Relaxed structures from a DFT study of these cases:
- tetrakis(ethylmethylamido)hafnium adsorbed on Si(100)-(2×1), with one H on each dimer atom
- the reaction Si-H* + Hf(NEtMe)4 → Si-Hf(NEtMe)3* + HNEtMe (Hf(NEtMe)4 = tetrakis(ethylmethylamido)hafnium) on Si(100)-(2×1), with one H on each dimer atom
- the reaction Si-H* + Hf(NEtMe)4 → Si-NEtMe* + HfH(NEtMe)3 (Hf(NEtMe)4 = tetrakis(ethylmethylamido)hafnium) on Si(100)-(2×1), with one H on each dimer atom
- the reaction Hf(NEtMe)4 → Hf(NEtMe)3* + NEtMe* (opening one of the surface's Si-Si bonds; Hf(NEtMe)4 = tetrakis(ethylmethylamido)hafnium) on Si(100)-(2×1), with one H on each dimer atom

They can include metastable forms and reference structures, such as a clean host or a free molecule. Learned potentials proposed many of the starting structures, and made any amorphous part.

A slab (C12H56HfN4Si56), relaxed in r2SCAN+rVV10 with the first 32 atoms held:
129
Lattice="10.8715 0 0 0 10.8715 0 0 0 32.5" pbc="T T F"
H 0.806 0.806 6.006
H 6.239 0.804 6
H 1.912 1.912 6.006
H 7.35 1.914 6
H 3.524 3.524 6.006
H 8.957 3.522 6
H 4.63 4.63 6.006
H 10.068 4.632 6
H 0.804 6.239 6
H 6.242 6.242 6.006
H 7.348 7.348 6.006
H 1.914 7.35 6
H 3.522 8.957 6
H 8.959 8.959 6.006
H 4.632 10.068 6
H 10.066 10.066 6.006
Si 0 0 6.928
Si 5.436 0 6.928
Si 2.718 2.718 6.928
Si 8.154 2.718 6.928
Si 0 5.436 6.928
Si 5.436 5.436 6.928
Si 2.718 8.154 6.928
Si 8.154 8.154 6.928
Si 4.077 1.359 8.287
Si 9.513 1.359 8.287
Si 1.359 4.077 8.287
Si 6.795 4.077 8.287
Si 4.077 6.795 8.287
Si 9.513 6.795 8.287
Si 1.359 9.513 8.287
Si 6.795 9.513 8.287
Si 8.13 0.022 9.645
Si 5.459 2.693 9.643
Si 10.849 2.742 9.643
Si 8.174 5.416 9.643
Si 2.694 5.459 9.643
Si 0.023 8.131 9.644
Si 5.414 8.179 9.645
Si 2.745 10.846 9.642
Si 1.363 1.356 10.911
Si 4.076 4.076 10.915
Si 6.795 6.8 10.922
Si 9.511 9.511 10.919
Si 6.79 1.353 11.086
Si 9.509 4.078 11.079
Si 1.362 6.799 11.083
Si 4.082 9.516 11.089
Si 0.004 0 12.225
Si 2.722 2.71 12.229
Si 5.428 5.44 12.228
Si 8.154 8.157 12.246
Si 8.149 2.715 12.476
Si 10.868 5.439 12.475
Si 2.723 8.158 12.486
Si 5.438 10.87 12.504
Si 9.589 1.283 13.709
Si 3.998 1.44 13.743
Si 1.428 3.998 13.701
Si 6.713 4.153 13.709
Si 4.155 6.724 13.731
Si 9.443 6.869 13.731
Si 1.286 9.593 13.721
Si 6.875 9.432 13.752
Si 2.192 0.519 14.945
Si 0.495 2.222 14.93
Si 4.919 3.252 14.941
Si 3.203 4.932 14.924
Si 7.652 5.925 14.935
Si 10.382 8.658 14.947
Si 8.685 10.365 14.942
Si 5.952 7.629 14.959
H 5.606 0.591 16.309
H 0.116 2.606 16.324
H 5.302 2.926 16.347
H 2.785 5.273 16.313
H 8.029 5.505 16.317
H 10.777 8.289 16.339
H 8.352 10.773 16.338
H 2.527 0.151 16.351
H 5.584 7.98 16.362
H 3.128 7.77 16.717
H 4.665 10.087 16.89
C 5.403 10.84 17.182
H 8.319 8.348 17.395
H 6.334 10.324 17.435
H 4.788 5.997 17.588
C 2.943 7.985 17.784
H 2.664 9.037 17.867
H 7.265 7.072 17.982
H 3.96 1.305 18.055
H 2.069 7.39 18.082
H 9.604 6.385 18.215
C 4.899 0.802 18.347
C 7.99 7.821 18.313
H 5.618 1.616 18.556
C 4.547 6.337 18.612
N 4.108 7.723 18.596
H 2.625 5.319 18.722
H 8.655 10.345 18.788
C 9.197 7.112 18.921
H 3.993 4.343 19.248
H 5.499 6.282 19.169
H 9.995 7.815 19.164
N 7.319 8.747 19.2
C 3.575 5.353 19.257
N 4.68 10.87 19.534
C 8.166 9.844 19.639
Hf 5.338 8.933 19.678
H 8.911 6.587 19.835
H 7.569 10.602 20.161
H 3.136 1.219 20.31
H 3.376 5.638 20.292
H 8.954 9.525 20.333
C 4.106 0.79 20.604
H 4.759 1.634 20.881
H 3.083 8.156 21.42
H 3.954 0.181 21.495
N 5.148 8.44 21.641
H 7.179 8.34 22.062
C 3.844 8.151 22.206
C 6.23 8.338 22.608
H 3.821 7.159 22.682
H 3.534 8.885 22.962
H 6.171 7.368 23.128
H 6.332 10.432 23.148
C 6.247 9.461 23.642
H 5.338 9.468 24.246
H 7.093 9.345 24.322

A slab (C12H56HfN4Si56), relaxed in r2SCAN+rVV10 with the first 32 atoms held:
129
Lattice="10.8715 0 0 0 10.8715 0 0 0 32.5" pbc="T T F"
H 0.806 0.806 6.006
H 6.239 0.804 6
H 1.912 1.912 6.006
H 7.35 1.914 6
H 3.524 3.524 6.006
H 8.957 3.522 6
H 4.63 4.63 6.006
H 10.068 4.632 6
H 0.804 6.239 6
H 6.242 6.242 6.006
H 7.348 7.348 6.006
H 1.914 7.35 6
H 3.522 8.957 6
H 8.959 8.959 6.006
H 4.632 10.068 6
H 10.066 10.066 6.006
Si 0 0 6.928
Si 5.436 0 6.928
Si 2.718 2.718 6.928
Si 8.154 2.718 6.928
Si 0 5.436 6.928
Si 5.436 5.436 6.928
Si 2.718 8.154 6.928
Si 8.154 8.154 6.928
Si 4.077 1.359 8.287
Si 9.513 1.359 8.287
Si 1.359 4.077 8.287
Si 6.795 4.077 8.287
Si 4.077 6.795 8.287
Si 9.513 6.795 8.287
Si 1.359 9.513 8.287
Si 6.795 9.513 8.287
Si 8.129 0.022 9.644
Si 5.458 2.694 9.646
Si 10.851 2.74 9.643
Si 8.175 5.414 9.643
Si 2.694 5.458 9.643
Si 0.024 8.131 9.645
Si 5.411 8.182 9.642
Si 2.743 10.849 9.644
Si 1.363 1.36 10.919
Si 4.073 4.075 10.919
Si 6.792 6.801 10.913
Si 9.511 9.512 10.919
Si 6.789 1.351 11.086
Si 9.512 4.074 11.078
Si 1.364 6.798 11.084
Si 4.082 9.519 11.088
Si 0.001 0.002 12.229
Si 2.723 2.713 12.244
Si 5.427 5.447 12.222
Si 8.15 8.154 12.236
Si 8.151 2.711 12.474
Si 0.001 5.433 12.473
Si 2.726 8.159 12.484
Si 5.436 10.87 12.507
Si 9.585 1.28 13.721
Si 1.429 4.003 13.719
Si 6.715 4.156 13.691
Si 4.159 6.729 13.732
Si 9.437 6.861 13.714
Si 6.875 9.427 13.747
Si 1.287 9.592 13.718
Si 4.001 1.438 13.758
Si 0.492 2.222 14.942
Si 4.927 3.264 14.931
Si 3.212 4.943 14.934
Si 7.657 5.915 14.928
Si 10.377 8.645 14.924
Si 8.682 10.352 14.945
Si 2.186 0.516 14.952
Si 5.962 7.624 14.963
H 0.113 2.598 16.337
H 5.33 2.979 16.335
H 2.836 5.299 16.336
H 8.037 5.477 16.303
H 10.761 8.247 16.308
H 8.34 10.727 16.346
H 2.512 0.141 16.359
H 5.619 7.971 16.373
H 4.715 0.597 16.808
H 6.401 1.082 17.09
H 5.953 10.247 17.084
H 3.315 7.551 17.265
H 8.425 7.739 17.329
H 3.681 9.267 17.332
C 5.614 0.375 17.398
H 3.557 2.273 17.826
H 1.298 8.813 17.885
C 3.424 8.404 17.955
H 9.525 9.687 18.118
H 7.138 7.013 18.298
C 8.042 7.623 18.357
H 4.647 6.047 18.606
C 2.084 8.68 18.632
N 5.383 0.409 18.829
H 8.176 0.795 18.776
C 3.639 2.19 18.912
H 8.803 7.053 18.914
N 4.522 8.145 18.874
H 5.777 2.459 19.006
N 7.772 8.907 18.968
C 8.994 9.683 19.084
H 2.14 9.591 19.231
H 2.874 1.488 19.253
C 5.029 1.717 19.335
H 3.422 3.174 19.334
H 1.783 7.858 19.286
C 4.511 6.795 19.404
C 8.76 0.248 19.52
H 9.714 0.763 19.649
Hf 5.901 9.473 19.589
H 9.682 9.19 19.793
H 3.577 6.547 19.929
H 5.325 6.656 20.125
H 5.083 1.687 20.428
H 8.225 0.302 20.473
H 3.591 10.708 21.095
H 3.292 8.977 21.292
N 5.989 9.504 21.638
H 8.051 9.083 21.711
C 3.555 9.892 21.824
C 7.216 9.282 22.384
C 4.882 9.738 22.546
H 2.754 10.119 22.529
H 7.476 10.153 23.005
H 7.123 8.421 23.062
H 5.081 10.639 23.15
H 4.804 8.907 23.267

A slab (C12H56HfN4Si56), relaxed in r2SCAN+rVV10 with the first 32 atoms held:
129
Lattice="10.8715 0 0 0 10.8715 0 0 0 32.5" pbc="T T F"
H 0.806 0.806 6.006
H 6.239 0.804 6
H 1.912 1.912 6.006
H 7.35 1.914 6
H 3.524 3.524 6.006
H 8.957 3.522 6
H 4.63 4.63 6.006
H 10.068 4.632 6
H 0.804 6.239 6
H 6.242 6.242 6.006
H 7.348 7.348 6.006
H 1.914 7.35 6
H 3.522 8.957 6
H 8.959 8.959 6.006
H 4.632 10.068 6
H 10.066 10.066 6.006
Si 0 0 6.928
Si 5.436 0 6.928
Si 2.718 2.718 6.928
Si 8.154 2.718 6.928
Si 0 5.436 6.928
Si 5.436 5.436 6.928
Si 2.718 8.154 6.928
Si 8.154 8.154 6.928
Si 4.077 1.359 8.287
Si 9.513 1.359 8.287
Si 1.359 4.077 8.287
Si 6.795 4.077 8.287
Si 4.077 6.795 8.287
Si 9.513 6.795 8.287
Si 1.359 9.513 8.287
Si 6.795 9.513 8.287
Si 8.133 0.02 9.643
Si 5.458 2.696 9.643
Si 10.848 2.743 9.642
Si 8.177 5.414 9.645
Si 2.692 5.462 9.642
Si 0.026 8.13 9.645
Si 5.413 8.176 9.644
Si 2.741 10.847 9.644
Si 1.356 1.36 10.914
Si 4.072 4.081 10.912
Si 6.795 6.796 10.921
Si 9.517 9.511 10.921
Si 6.795 1.355 11.078
Si 9.518 4.082 11.084
Si 1.362 6.798 11.09
Si 4.073 9.505 11.085
Si 0.003 0.002 12.236
Si 2.713 2.721 12.225
Si 5.424 5.442 12.23
Si 8.163 8.148 12.237
Si 8.156 2.716 12.47
Si 0.006 5.439 12.492
Si 2.718 8.152 12.501
Si 5.434 10.865 12.475
Si 9.588 1.29 13.721
Si 3.996 1.431 13.702
Si 1.442 4.003 13.73
Si 6.713 4.145 13.696
Si 4.152 6.713 13.749
Si 9.443 6.869 13.742
Si 6.873 9.434 13.715
Si 1.283 9.596 13.737
Si 2.211 0.525 14.943
Si 0.504 2.218 14.942
Si 4.942 3.201 14.92
Si 7.643 5.917 14.927
Si 5.965 7.639 14.939
Si 10.352 8.682 14.948
Si 8.649 10.378 14.937
Si 3.237 4.906 14.961
H 2.602 0.19 16.343
H 0.129 2.589 16.34
H 5.353 2.776 16.288
H 7.984 5.49 16.315
H 5.639 8.027 16.34
H 8.268 10.753 16.332
H 2.856 5.247 16.366
H 10.721 8.353 16.353
H 2.241 8.52 16.636
H 0.514 6.368 17.137
H 3.417 7.329 17.215
H 10.437 4.903 17.344
C 2.951 8.295 17.45
H 3.747 9.055 17.406
H 9.001 6.919 17.687
H 5.35 4.433 17.853
C 10.846 5.773 17.882
H 3.008 3.515 18.139
H 1.009 9.853 18.344
H 5.946 6.742 18.381
H 4.254 2.312 18.511
C 9.709 6.612 18.459
N 2.305 8.261 18.747
C 3.821 3.264 18.825
C 4.875 4.354 18.848
H 0.475 3.249 18.914
N 0.916 5.324 18.9
H 10.117 7.515 18.921
H 2.551 10.321 19.044
C 1.759 9.553 19.097
N 4.344 5.639 19.24
H 9.152 6.057 19.218
C 5.4 6.632 19.332
H 5.686 4.062 19.537
C 0.476 4.122 19.584
Hf 2.483 6.414 19.607
H 4.996 7.62 19.585
H 3.391 3.123 19.821
H 10.334 4.223 19.996
H 6.14 6.372 20.105
H 1.14 3.891 20.422
H 0.309 8.853 20.544
C 1.129 9.573 20.476
H 0.726 10.562 20.699
H 1.861 9.313 21.243
H 0.169 6.482 21.532
N 2.265 6.478 21.625
H 4.289 6.759 22.034
C 0.97 6.491 22.277
H 3.849 4.356 22.435
C 3.378 6.458 22.562
H 0.814 5.62 22.928
H 0.838 7.392 22.894
C 3.619 5.095 23.205
H 3.213 7.214 23.346
H 2.743 4.752 23.757
H 4.457 5.137 23.905

A slab (C12H56HfN4Si56), relaxed in r2SCAN+rVV10 with the first 32 atoms held:
129
Lattice="10.8715 0 0 0 10.8715 0 0 0 32.5" pbc="T T F"
H 0.806 0.806 6.006
H 6.239 0.804 6
H 1.912 1.912 6.006
H 7.35 1.914 6
H 3.524 3.524 6.006
H 8.957 3.522 6
H 4.63 4.63 6.006
H 10.068 4.632 6
H 0.804 6.239 6
H 6.242 6.242 6.006
H 7.348 7.348 6.006
H 1.914 7.35 6
H 3.522 8.957 6
H 8.959 8.959 6.006
H 4.632 10.068 6
H 10.066 10.066 6.006
Si 0 0 6.928
Si 5.436 0 6.928
Si 2.718 2.718 6.928
Si 8.154 2.718 6.928
Si 0 5.436 6.928
Si 5.436 5.436 6.928
Si 2.718 8.154 6.928
Si 8.154 8.154 6.928
Si 4.077 1.359 8.287
Si 9.513 1.359 8.287
Si 1.359 4.077 8.287
Si 6.795 4.077 8.287
Si 4.077 6.795 8.287
Si 9.513 6.795 8.287
Si 1.359 9.513 8.287
Si 6.795 9.513 8.287
Si 8.13 0.026 9.635
Si 5.452 2.703 9.638
Si 10.847 2.744 9.645
Si 2.698 5.462 9.644
Si 0.036 8.12 9.636
Si 5.413 8.169 9.647
Si 8.171 5.416 9.653
Si 2.738 10.851 9.651
Si 1.367 1.378 10.927
Si 4.077 4.083 10.923
Si 6.777 6.783 10.942
Si 9.521 9.506 10.885
Si 6.785 1.362 11.063
Si 9.524 4.09 11.088
Si 1.364 6.788 11.091
Si 4.069 9.494 11.087
Si 8.17 8.157 12.206
Si 0.002 10.86 12.203
Si 2.713 2.755 12.251
Si 5.405 5.429 12.284
Si 8.139 2.726 12.452
Si 0.046 5.413 12.504
Si 2.719 8.134 12.514
Si 5.432 10.865 12.456
Si 9.569 1.281 13.654
Si 3.997 1.423 13.688
Si 6.719 4.134 13.741
Si 9.465 6.877 13.69
Si 6.888 9.452 13.681
Si 1.275 9.592 13.724
Si 1.538 4.071 13.807
Si 4.142 6.718 13.818
Si 0.47 2.231 14.834
Si 2.177 0.551 14.895
Si 7.682 5.949 14.898
Si 6.003 7.663 14.903
Si 10.332 8.694 14.924
Si 8.646 10.399 14.909
Si 4.954 3.141 14.955
Si 3.403 4.965 15.283
H 0.978 6.325 15.918
H 0.019 2.486 16.241
H 0.405 4.69 16.153
H 2.53 0.284 16.321
H 5.389 2.638 16.295
H 8.097 5.617 16.293
H 5.715 8.026 16.316
H 10.688 8.354 16.337
H 3.344 8.95 16.257
H 8.263 10.784 16.303
H 4.6 5.484 16.405
C 0.956 5.5 16.637
N 2.366 5.072 16.85
H 2.182 2.93 16.869
H 2.333 7.672 16.927
C 2.969 8.53 17.203
H 6.344 4.482 17.353
C 2.44 3.758 17.535
H 10.035 6.115 17.601
H 5.21 9.786 17.569
H 2.301 9.273 17.661
H 3.465 3.571 17.888
C 0.203 5.929 17.882
N 4.047 8.131 18.082
Hf 3.864 6.147 18.265
H 0.603 6.845 18.314
H 1.77 3.74 18.394
C 6.516 4.481 18.427
C 4.878 9.247 18.472
H 7.523 4.889 18.601
H 0.205 5.16 18.656
H 6.695 8.109 18.701
H 6.524 3.434 18.758
H 4.275 9.968 19.048
N 5.51 5.278 19.109
C 6.086 8.81 19.275
H 6.701 9.671 19.538
H 1.878 8.01 19.727
N 2.682 6.093 19.94
H 5.783 8.311 20.198
H 3.046 4.065 20.353
C 5.857 5.469 20.516
C 1.993 7.248 20.502
H 6.798 6.041 20.581
H 1.42 4.62 20.798
C 2.483 4.91 20.752
H 0.973 6.957 20.805
H 6.89 3.605 20.991
H 5.083 6.083 20.982
H 5.14 3.544 21.227
C 6.023 4.18 21.318
H 3.693 8.253 21.374
C 2.716 7.88 21.688
H 2.821 5.052 21.788
H 2.142 8.719 22.087
H 6.165 4.416 22.375
H 2.868 7.167 22.5

A slab (C12H56HfN4Si56), relaxed in r2SCAN+rVV10 with the first 32 atoms held:
129
Lattice="10.8715 0 0 0 10.8715 0 0 0 32.5" pbc="T T F"
H 0.806 0.806 6.006
H 6.239 0.804 6
H 1.912 1.912 6.006
H 7.35 1.914 6
H 3.524 3.524 6.006
H 8.957 3.522 6
H 4.63 4.63 6.006
H 10.068 4.632 6
H 0.804 6.239 6
H 6.242 6.242 6.006
H 7.348 7.348 6.006
H 1.914 7.35 6
H 3.522 8.957 6
H 8.959 8.959 6.006
H 4.632 10.068 6
H 10.066 10.066 6.006
Si 0 0 6.928
Si 5.436 0 6.928
Si 2.718 2.718 6.928
Si 8.154 2.718 6.928
Si 0 5.436 6.928
Si 5.436 5.436 6.928
Si 2.718 8.154 6.928
Si 8.154 8.154 6.928
Si 4.077 1.359 8.287
Si 9.513 1.359 8.287
Si 1.359 4.077 8.287
Si 6.795 4.077 8.287
Si 4.077 6.795 8.287
Si 9.513 6.795 8.287
Si 1.359 9.513 8.287
Si 6.795 9.513 8.287
Si 8.13 0.025 9.636
Si 5.454 2.704 9.637
Si 10.854 2.742 9.645
Si 2.691 5.457 9.644
Si 0.033 8.121 9.638
Si 5.413 8.174 9.645
Si 8.171 5.417 9.654
Si 2.74 10.848 9.65
Si 1.366 1.37 10.93
Si 4.075 4.082 10.92
Si 6.772 6.785 10.937
Si 9.52 9.507 10.892
Si 6.797 1.374 11.063
Si 9.531 4.086 11.086
Si 1.363 6.79 11.091
Si 4.064 9.492 11.086
Si 8.168 8.151 12.21
Si 10.869 10.862 12.215
Si 2.73 2.734 12.258
Si 5.385 5.447 12.269
Si 5.434 0.008 12.438
Si 8.165 2.728 12.462
Si 0.019 5.433 12.514
Si 2.736 8.104 12.509
Si 9.579 1.276 13.699
Si 4.02 1.418 13.713
Si 6.731 4.161 13.693
Si 9.436 6.881 13.738
Si 6.877 9.463 13.653
Si 1.281 9.565 13.693
Si 1.455 3.999 13.785
Si 4.067 6.622 13.837
Si 5.905 7.707 14.836
Si 2.221 0.469 14.902
Si 0.516 2.151 14.908
Si 5.022 3.16 14.935
Si 7.584 5.998 14.896
Si 10.341 8.702 14.93
Si 8.629 10.383 14.915
Si 3.21 4.703 15.282
H 0.439 4.976 16.094
H 5.65 8.158 16.24
H 2.578 0.059 16.294
H 0.17 2.457 16.331
H 5.519 2.688 16.264
H 2.621 3.47 16.289
H 7.824 5.658 16.329
H 3.267 7.689 16.333
H 10.698 8.375 16.348
H 8.239 10.756 16.31
H 9.686 4.403 16.44
H 1.665 6.946 16.385
H 5.306 5.838 16.617
C 10.482 5.064 16.813
H 10.129 6.099 16.752
N 3.214 5.629 16.931
C 2.634 6.986 16.883
C 4.623 5.617 17.447
H 4.85 4.588 17.748
H 3.826 0.919 17.854
H 2.486 7.374 17.892
N 0.052 4.704 18.141
H 4.315 2.571 18.196
Hf 1.966 4.102 18.17
H 4.789 7.602 18.313
H 1.541 0.222 18.413
H 10.453 1.813 18.434
H 8.631 6.383 18.382
C 3.686 1.75 18.561
C 4.932 6.559 18.593
N 2.299 2.154 18.67
H 5.985 6.436 18.854
H 9.122 4.014 18.965
C 1.481 1.053 19.136
C 9.892 4.779 19.159
C 9.213 6.142 19.273
C 0.029 1.431 19.353
H 9.946 6.937 19.423
H 4.095 1.437 19.535
H 4.327 6.332 19.468
H 10.327 0.56 19.674
H 1.297 6.619 19.714
N 2.457 4.891 19.996
H 1.901 0.659 20.078
H 10.806 2.201 20.122
H 10.354 4.523 20.117
H 8.53 6.144 20.125
H 3.972 3.543 20.511
C 1.92 6.151 20.478
H 2.715 6.865 20.748
C 3.286 4.239 21.001
H 1.292 6.022 21.371
H 3.92 4.991 21.498
H 1.916 2.677 21.571
C 2.484 3.476 22.051
H 1.782 4.13 22.572
H 3.144 3.031 22.8

A slab (C12H56HfN4Si56), relaxed in r2SCAN+rVV10 with the first 32 atoms held:
129
Lattice="10.8715 0 0 0 10.8715 0 0 0 32.5" pbc="T T F"
H 0.806 0.806 6.006
H 6.239 0.804 6
H 1.912 1.912 6.006
H 7.35 1.914 6
H 3.524 3.524 6.006
H 8.957 3.522 6
H 4.63 4.63 6.006
H 10.068 4.632 6
H 0.804 6.239 6
H 6.242 6.242 6.006
H 7.348 7.348 6.006
H 1.914 7.35 6
H 3.522 8.957 6
H 8.959 8.959 6.006
H 4.632 10.068 6
H 10.066 10.066 6.006
Si 0 0 6.928
Si 5.436 0 6.928
Si 2.718 2.718 6.928
Si 8.154 2.718 6.928
Si 0 5.436 6.928
Si 5.436 5.436 6.928
Si 2.718 8.154 6.928
Si 8.154 8.154 6.928
Si 4.077 1.359 8.287
Si 9.513 1.359 8.287
Si 1.359 4.077 8.287
Si 6.795 4.077 8.287
Si 4.077 6.795 8.287
Si 9.513 6.795 8.287
Si 1.359 9.513 8.287
Si 6.795 9.513 8.287
Si 8.133 0.02 9.644
Si 5.46 2.695 9.643
Si 10.848 2.742 9.643
Si 8.176 5.413 9.645
Si 2.691 5.463 9.641
Si 0.024 8.131 9.645
Si 5.414 8.177 9.644
Si 2.742 10.847 9.645
Si 1.357 1.358 10.916
Si 4.074 4.082 10.909
Si 6.795 6.797 10.921
Si 9.514 9.51 10.923
Si 6.797 1.355 11.081
Si 9.514 4.078 11.085
Si 1.36 6.798 11.087
Si 4.078 9.51 11.086
Si 0.001 0 12.238
Si 2.718 2.723 12.221
Si 5.427 5.44 12.229
Si 8.158 8.149 12.242
Si 8.155 2.713 12.479
Si 0 5.44 12.487
Si 2.719 8.154 12.492
Si 5.441 10.866 12.483
Si 9.587 1.281 13.73
Si 4.004 1.44 13.705
Si 1.438 4.002 13.717
Si 6.712 4.148 13.703
Si 4.154 6.719 13.737
Si 9.439 6.867 13.742
Si 6.877 9.434 13.734
Si 1.284 9.591 13.733
Si 2.219 0.522 14.93
Si 0.507 2.219 14.937
Si 4.934 3.218 14.933
Si 3.23 4.917 14.941
Si 7.639 5.921 14.936
Si 5.954 7.639 14.951
Si 10.368 8.663 14.957
Si 8.664 10.364 14.957
H 2.64 0.173 16.316
H 0.126 2.612 16.326
H 5.314 2.833 16.325
H 2.854 5.271 16.34
H 7.968 5.493 16.324
H 5.601 8.014 16.353
H 10.757 8.3 16.353
H 8.283 10.743 16.352
H 10.354 5.9 16.988
H 3.202 7.492 17.195
H 8.64 7.781 17.231
H 1.927 8.71 17.172
H 3.567 9.175 17.619
C 2.815 8.38 17.722
H 0.782 10.557 17.661
H 10.426 0.863 18.08
C 10.341 5.865 18.094
H 1.828 1.882 18.153
H 0.846 4.208 18.179
H 1.627 5.788 18.294
C 8.795 7.678 18.32
H 9.483 5.223 18.354
C 0.395 0.284 18.496
C 0.748 5.214 18.591
N 10.122 7.191 18.639
H 8.016 6.99 18.683
H 8.621 8.661 18.763
C 1.495 1.232 18.966
H 5.291 8.413 18.96
N 2.483 8.077 19.099
H 2.355 0.658 19.319
H 3.794 6.447 19.271
N 10.775 10.26 19.531
H 0.75 5.133 19.683
Hf 0.554 8.337 19.731
H 1.15 1.871 19.781
C 3.558 7.391 19.795
H 8.961 0.409 19.905
C 4.844 8.202 19.933
C 9.848 0.034 20.439
H 4.651 9.157 20.429
H 5.581 7.65 20.52
H 3.198 7.106 20.79
H 10.291 0.889 20.969
H 9.797 6.168 21.211
H 9.504 10.198 21.198
H 2.573 9.249 21.644
N 0.309 7.683 21.651
H 1.197 10.29 22.036
C 10.336 6.58 22.065
C 1.83 9.483 22.413
H 0.051 5.768 22.524
H 9.594 6.901 22.812
C 1.006 8.261 22.786
H 1.663 7.504 23.249
H 2.372 9.86 23.282
H 0.279 8.542 23.565

A slab (C9H47HfN3Si56), relaxed in r2SCAN+rVV10 with the first 32 atoms held:
116
Lattice="10.8715 0 0 0 10.8715 0 0 0 32.5" pbc="T T F"
H 0.806 0.806 6.006
H 6.239 0.804 6
H 1.912 1.912 6.006
H 7.35 1.914 6
H 3.524 3.524 6.006
H 8.957 3.522 6
H 4.63 4.63 6.006
H 10.068 4.632 6
H 0.804 6.239 6
H 6.242 6.242 6.006
H 7.348 7.348 6.006
H 1.914 7.35 6
H 3.522 8.957 6
H 8.959 8.959 6.006
H 4.632 10.068 6
H 10.066 10.066 6.006
Si 0 0 6.928
Si 5.436 0 6.928
Si 2.718 2.718 6.928
Si 8.154 2.718 6.928
Si 0 5.436 6.928
Si 5.436 5.436 6.928
Si 2.718 8.154 6.928
Si 8.154 8.154 6.928
Si 4.077 1.359 8.287
Si 9.513 1.359 8.287
Si 1.359 4.077 8.287
Si 6.795 4.077 8.287
Si 4.077 6.795 8.287
Si 9.513 6.795 8.287
Si 1.359 9.513 8.287
Si 6.795 9.513 8.287
Si 8.135 0.02 9.642
Si 5.46 2.693 9.641
Si 10.849 2.744 9.648
Si 8.18 5.415 9.643
Si 2.69 5.462 9.642
Si 0.022 8.128 9.645
Si 5.41 8.177 9.646
Si 2.741 10.85 9.642
Si 1.359 1.356 10.919
Si 4.074 4.077 10.908
Si 6.802 6.8 10.916
Si 9.512 9.509 10.921
Si 6.802 1.359 11.076
Si 9.521 4.091 11.09
Si 1.352 6.79 11.09
Si 4.066 9.509 11.086
Si 2.714 2.726 12.229
Si 5.442 5.43 12.214
Si 8.157 8.153 12.245
Si 0.013 10.853 12.233
Si 8.167 2.719 12.472
Si 10.863 5.453 12.517
Si 2.695 8.154 12.492
Si 5.442 10.867 12.467
Si 9.601 1.277 13.7
Si 4.011 1.433 13.692
Si 1.437 3.999 13.745
Si 6.731 4.153 13.707
Si 4.152 6.712 13.693
Si 6.871 9.446 13.725
Si 9.451 6.925 13.769
Si 1.242 9.557 13.761
Si 2.236 0.485 14.903
Si 0.525 2.174 14.933
Si 4.954 3.205 14.919
Si 3.267 4.912 14.922
Si 7.638 5.953 14.926
Si 5.923 7.647 14.918
Si 8.676 10.371 14.925
Si 10.376 8.66 15.118
H 10.463 4.909 16.237
H 2.661 0.141 16.291
H 0.145 2.491 16.345
H 5.325 2.83 16.318
H 2.965 5.295 16.332
H 7.968 5.581 16.337
H 5.5 8 16.309
H 8.256 10.859 16.274
H 0.762 6.199 16.51
C 0.158 5.43 17.024
H 7.728 7.929 17.447
H 0.867 4.717 17.466
Hf 10.437 8.002 17.823
H 7.18 9.57 17.753
N 10.155 6.024 18.016
H 8.921 4.34 18.082
H 0.494 10.45 18.105
C 7.655 8.702 18.225
H 2.245 10.406 18.259
H 2.564 6.134 18.414
N 1.28 8.572 18.704
C 1.317 10.029 18.703
H 9.318 0.874 18.759
C 9.446 5.018 18.775
N 8.969 8.999 18.767
H 7.606 0.559 19.047
H 6.977 8.313 18.998
H 3.333 8.408 19.034
H 7.642 6.111 19.238
H 10.18 4.39 19.307
C 2.42 6.503 19.43
C 2.391 8.017 19.449
C 8.602 0.491 19.489
H 1.229 10.442 19.718
C 8.456 5.606 19.759
H 1.487 6.086 19.816
C 8.947 9.928 19.882
H 3.244 6.132 20.041
H 8.622 1.141 20.366
H 8.025 4.817 20.376
H 8.941 6.332 20.417
H 9.929 9.91 20.363
H 2.348 8.379 20.49
H 8.225 9.572 20.633
